Relaxed structures from a DFT study of P on Si's site next to interstitial C in SiC (P63mc); 4H polytype

They can include metastable forms, forms that only their symmetry keeps from distorting, and reference structures, such as a clean host or a free molecule. Many lattices were held, and may come from another functional. Learned potentials proposed many of the starting structures, and made any amorphous part.

A supercell with the defect (49 C, 1 P and 47 Si atoms, charge +1, net moment 2 μB), relaxed in HSE06:
97
Lattice="9.2337 5.3311 0 -9.2337 5.3311 0 0 5.3311 10.0772" pbc="T T T"
Si -4.601 2.663 0.003
Si 1.522 2.662 0.002
Si -6.159 5.309 0.007
Si 3.08 5.31 0.007
Si -4.663 7.953 0.005
Si -1.539 7.976 -0.001
Si 1.584 7.953 0.005
Si 6.017 5.151 0.139
Si 0.138 10.481 0.137
C -1.54 2.638 1.828
C 1.534 2.659 1.889
C -6.154 5.316 1.899
C -3.08 5.329 1.879
C -0.001 5.329 1.879
C 3.074 5.316 1.899
C -4.636 7.981 1.897
C -1.54 7.995 1.887
C 1.556 7.98 1.897
C 4.619 7.99 1.889
C 6.098 5.286 1.981
C 0.055 10.617 1.98
Si 0.007 1.762 2.507
Si -4.612 4.437 2.516
Si -1.539 4.433 2.491
Si 1.533 4.437 2.516
Si -6.165 7.091 2.527
Si -3.088 7.105 2.506
Si 0.009 7.104 2.506
Si 3.086 7.091 2.528
Si 6.148 7.094 2.508
Si -1.539 9.769 2.528
Si 4.577 4.409 2.577
Si 1.578 9.74 2.576
C -1.539 4.437 4.386
C 1.535 4.446 4.414
C -6.163 7.104 4.421
C -3.083 7.116 4.394
C 0.005 7.115 4.395
C 3.085 7.104 4.422
C 6.159 7.116 4.404
C -1.539 9.803 4.399
C 4.621 9.777 4.413
C -0.003 12.447 4.404
C -4.637 9.763 4.454
C 1.559 9.763 4.454
Si -1.539 8.037 4.94
Si -3.074 5.335 4.988
Si -0.005 5.335 4.988
Si -7.7 8.002 5.034
Si -4.626 7.99 5.046
Si 1.547 7.99 5.046
Si 4.622 8.002 5.034
Si 7.694 7.999 5.031
Si -3.086 10.674 5.028
Si 0.008 10.674 5.028
Si 3.067 5.334 5.054
Si 3.088 10.665 5.053
C -1.54 8.051 6.798
C -0.06 5.377 6.904
C -4.62 8 6.936
C 1.539 8 6.936
C 4.623 8.024 6.921
C -6.183 10.676 6.94
C -3.085 10.685 6.914
C 0.004 10.685 6.915
C 3.102 10.676 6.94
C 6.213 10.709 6.903
C -1.54 13.341 6.927
C 1.53 13.355 6.921
P -1.541 6.347 7.327
Si -3.1 8.919 7.534
Si 0.018 8.919 7.534
Si 1.516 6.237 7.58
Si -6.163 8.896 7.563
Si 3.081 8.896 7.563
Si 6.167 8.892 7.569
Si -4.631 11.57 7.556
Si -1.541 11.563 7.554
Si 1.55 11.57 7.556
Si 4.636 11.569 7.58
Si -0.015 14.223 7.569
C -1.542 6.714 8.988
C -3.119 8.963 9.429
C 0.037 8.963 9.428
C -4.653 11.543 9.449
C 1.573 11.543 9.449
C -1.541 11.551 9.447
C 1.506 6.197 9.475
C 6.105 8.794 9.457
C -6.146 8.871 9.455
C 3.065 8.871 9.455
C 4.647 11.528 9.475
C 0.049 14.124 9.457
C 7.694 10.986 9.841
Si -1.541 8.212 10.023
Si -3.104 10.704 10.068
Si 0.024 10.704 10.068

A supercell with the defect (49 C, 1 P and 47 Si atoms, charge +1, net moment 2 μB), relaxed in PBEsol:
97
Lattice="9.2337 5.3311 0 -9.2337 5.3311 0 0 5.3311 10.0772" pbc="T T T"
Si -4.602 2.662 0.003
Si 1.522 2.661 0.002
Si -6.159 5.309 0.006
Si 3.08 5.309 0.007
Si -4.664 7.955 0.006
Si 1.586 7.953 0.006
Si 6.01 5.153 0.141
Si 0.146 10.481 0.138
C -1.541 2.637 1.83
C 1.534 2.659 1.888
C -6.154 5.316 1.898
C -3.08 5.329 1.879
C -0.001 5.329 1.878
C 3.073 5.316 1.899
C -4.636 7.981 1.896
C -1.54 7.996 1.886
C 1.556 7.98 1.897
C 4.619 7.991 1.889
C 6.097 5.288 1.985
C 0.056 10.618 1.982
Si 0.006 1.763 2.509
Si -4.612 4.438 2.516
Si -1.54 4.433 2.492
Si 1.532 4.437 2.516
Si -6.165 7.091 2.527
Si -3.087 7.105 2.505
Si 0.008 7.104 2.505
Si 3.087 7.091 2.528
Si 6.148 7.095 2.51
Si -1.539 9.77 2.527
Si 4.574 4.408 2.579
Si 1.581 9.739 2.578
C -1.539 4.436 4.385
C 1.536 4.446 4.413
C -6.163 7.103 4.42
C -3.083 7.115 4.394
C 0.005 7.115 4.394
C 3.086 7.104 4.421
C 6.159 7.117 4.405
C -1.538 9.806 4.398
C 4.62 9.778 4.413
C -0.002 12.448 4.404
C -4.637 9.762 4.455
C 1.559 9.762 4.456
Si -1.539 8.037 4.937
Si -3.074 5.335 4.988
Si -0.005 5.334 4.988
Si -7.7 8.002 5.034
Si -4.626 7.988 5.047
Si 1.547 7.989 5.047
Si 4.622 8.003 5.034
Si 7.695 7.998 5.032
Si -3.086 10.674 5.028
Si 0.008 10.674 5.029
Si 3.067 5.334 5.055
Si 3.089 10.665 5.054
C -1.54 8.054 6.797
C -0.06 5.374 6.903
C -4.62 7.999 6.936
C 1.539 7.999 6.936
C 4.624 8.025 6.921
C -6.183 10.677 6.94
C -3.085 10.685 6.915
C 0.004 10.685 6.915
C 3.103 10.677 6.94
C 6.213 10.707 6.902
C -1.54 13.341 6.927
C 1.53 13.355 6.921
P -1.54 6.347 7.322
Si -3.099 8.917 7.534
Si 0.016 8.917 7.533
Si 1.514 6.237 7.579
Si -6.162 8.896 7.563
Si 3.08 8.896 7.562
Si 6.168 8.895 7.566
Si -4.632 11.571 7.556
Si -1.541 11.563 7.554
Si 1.55 11.571 7.556
Si 4.638 11.569 7.58
Si -0.015 14.224 7.567
C -1.543 6.712 8.989
C -3.122 8.962 9.429
C 0.038 8.96 9.428
C -4.653 11.543 9.448
C 1.573 11.542 9.447
C -1.541 11.551 9.447
C 1.508 6.198 9.474
C 6.107 8.796 9.454
C -6.146 8.871 9.454
C 3.065 8.871 9.454
C 4.645 11.53 9.475
C 0.048 14.124 9.454
C 7.695 10.989 9.848
Si -1.542 8.212 10.029
Si -3.103 10.706 10.069
Si 0.023 10.705 10.068
Si -1.539 13.309 10.075

A supercell with the defect (49 C, 1 P and 47 Si atoms, charge +1, net moment 2 μB), relaxed in RPBE:
97
Lattice="9.2337 5.3311 0 -9.2337 5.3311 0 0 5.3311 10.0772" pbc="T T T"
Si -4.602 2.662 0.003
Si 1.522 2.661 0.002
Si -6.159 5.309 0.006
Si 3.08 5.309 0.007
Si -4.664 7.954 0.006
Si 1.586 7.953 0.006
Si 6.01 5.151 0.141
Si 0.146 10.48 0.139
C -1.54 2.637 1.83
C 1.534 2.659 1.888
C -6.154 5.316 1.898
C -3.079 5.329 1.879
C -0.001 5.329 1.879
C 3.073 5.316 1.899
C -4.636 7.981 1.896
C -1.54 7.996 1.886
C 1.556 7.98 1.897
C 4.619 7.991 1.889
C 6.097 5.288 1.986
C 0.056 10.618 1.984
Si 0.006 1.764 2.509
Si -4.612 4.437 2.516
Si -1.54 4.433 2.492
Si 1.532 4.437 2.516
Si -6.165 7.091 2.528
Si -3.087 7.105 2.506
Si 0.008 7.105 2.506
Si 3.087 7.091 2.528
Si 6.148 7.095 2.51
Si -1.539 9.77 2.527
Si 4.574 4.408 2.579
Si 1.581 9.739 2.578
C -1.539 4.436 4.385
C 1.536 4.446 4.412
C -6.163 7.103 4.42
C -3.083 7.116 4.394
C 0.006 7.115 4.394
C 3.086 7.104 4.421
C 6.159 7.117 4.404
C -1.539 9.806 4.398
C 4.62 9.777 4.412
C -0.003 12.448 4.404
C -4.637 9.762 4.455
C 1.559 9.763 4.456
Si -1.539 8.037 4.937
Si -3.074 5.335 4.987
Si -0.005 5.334 4.987
Si -7.7 8.002 5.033
Si -4.626 7.989 5.047
Si 1.548 7.989 5.047
Si 4.621 8.003 5.034
Si 7.695 7.999 5.032
Si -3.087 10.674 5.028
Si 0.008 10.674 5.028
Si 3.067 5.334 5.055
Si 3.089 10.665 5.054
C -1.54 8.058 6.796
C -0.056 5.372 6.902
C -4.62 7.999 6.936
C 1.539 7.999 6.936
C 4.623 8.024 6.921
C -6.183 10.676 6.94
C -3.085 10.686 6.915
C 0.004 10.686 6.915
C 3.103 10.676 6.94
C 6.209 10.705 6.901
C -1.54 13.341 6.926
C 1.531 13.355 6.92
P -1.54 6.347 7.323
Si -3.1 8.918 7.534
Si 0.017 8.918 7.534
Si 1.515 6.236 7.58
Si -6.162 8.896 7.563
Si 3.08 8.896 7.562
Si 6.167 8.893 7.566
Si -4.632 11.571 7.556
Si -1.541 11.563 7.554
Si 1.55 11.571 7.556
Si 4.637 11.568 7.58
Si -0.015 14.223 7.567
C -1.543 6.714 8.991
C -3.123 8.963 9.429
C 0.039 8.961 9.428
C -4.654 11.543 9.447
C 1.573 11.543 9.447
C -1.541 11.551 9.447
C 1.507 6.198 9.473
C 6.106 8.794 9.453
C -6.146 8.871 9.454
C 3.065 8.871 9.454
C 4.646 11.53 9.475
C 0.049 14.123 9.453
C 7.694 10.986 9.851
Si -1.542 8.214 10.029
Si -3.103 10.706 10.069
Si 0.023 10.705 10.068
Si -1.539 13.309 10.075

A supercell with the defect (49 C, 1 P and 47 Si atoms, charge +1, net moment 2 μB), relaxed in r2SCAN:
97
Lattice="9.2337 5.3311 0 -9.2337 5.3311 0 0 5.3311 10.0772" pbc="T T T"
Si -4.6 2.663 0.003
Si 1.521 2.662 0.003
Si -6.159 5.31 0.007
Si 3.08 5.31 0.007
Si -4.663 7.954 0.005
Si -1.539 7.976 -0.001
Si 1.584 7.954 0.005
Si 6.019 5.153 0.138
Si 0.137 10.482 0.136
C -1.54 2.638 1.829
C 1.533 2.658 1.889
C -6.153 5.316 1.899
C -3.08 5.329 1.879
C -0.001 5.329 1.879
C 3.073 5.316 1.899
C -4.637 7.981 1.896
C -1.54 7.994 1.886
C 1.556 7.981 1.896
C 4.62 7.99 1.889
C 6.099 5.287 1.981
C 0.054 10.617 1.979
Si 0.006 1.763 2.509
Si -4.611 4.436 2.517
Si -1.54 4.435 2.492
Si 1.532 4.436 2.517
Si -6.165 7.091 2.527
Si -3.089 7.105 2.506
Si 0.01 7.105 2.507
Si 3.086 7.091 2.527
Si 6.148 7.094 2.509
Si -1.54 9.767 2.529
Si 4.577 4.411 2.576
Si 1.578 9.741 2.575
C -1.539 4.437 4.386
C 1.533 4.446 4.414
C -6.163 7.104 4.42
C -3.083 7.116 4.394
C 0.005 7.116 4.395
C 3.086 7.104 4.421
C 6.159 7.116 4.405
C -1.539 9.803 4.399
C 4.622 9.777 4.414
C -0.003 12.446 4.405
C -4.638 9.763 4.452
C 1.56 9.763 4.453
Si -1.539 8.037 4.943
Si -3.073 5.336 4.99
Si -0.006 5.336 4.99
Si -7.701 8.001 5.034
Si -4.627 7.989 5.045
Si 1.548 7.989 5.045
Si 4.622 8.002 5.034
Si 7.694 7.998 5.031
Si -3.088 10.673 5.028
Si 0.009 10.673 5.028
Si 3.065 5.334 5.053
Si 3.09 10.665 5.053
C -1.54 8.052 6.799
C -0.06 5.377 6.905
C -4.621 8.001 6.935
C 1.54 8 6.935
C 4.624 8.024 6.921
C -6.183 10.676 6.939
C -3.086 10.684 6.914
C 0.005 10.685 6.915
C 3.103 10.676 6.939
C 6.214 10.71 6.905
C -1.54 13.34 6.927
C 1.529 13.355 6.921
P -1.54 6.349 7.33
Si -3.102 8.919 7.534
Si 0.02 8.919 7.533
Si 1.516 6.237 7.579
Si -6.164 8.897 7.563
Si 3.082 8.897 7.563
Si 6.169 8.892 7.569
Si -4.632 11.57 7.557
Si -1.541 11.562 7.554
Si 1.55 11.571 7.557
Si 4.636 11.569 7.579
Si -0.016 14.222 7.569
C -1.542 6.714 8.99
C -3.119 8.962 9.429
C 0.037 8.962 9.429
C -4.653 11.543 9.448
C 1.572 11.543 9.448
C -1.541 11.55 9.447
C 1.506 6.198 9.474
C 6.106 8.795 9.456
C -6.146 8.871 9.455
C 3.065 8.872 9.454
C 4.647 11.529 9.475
C 0.048 14.124 9.456
C 7.694 10.985 9.842
Si -1.541 8.21 10.025
Si -3.103 10.703 10.069
Si 0.023 10.703 10.069
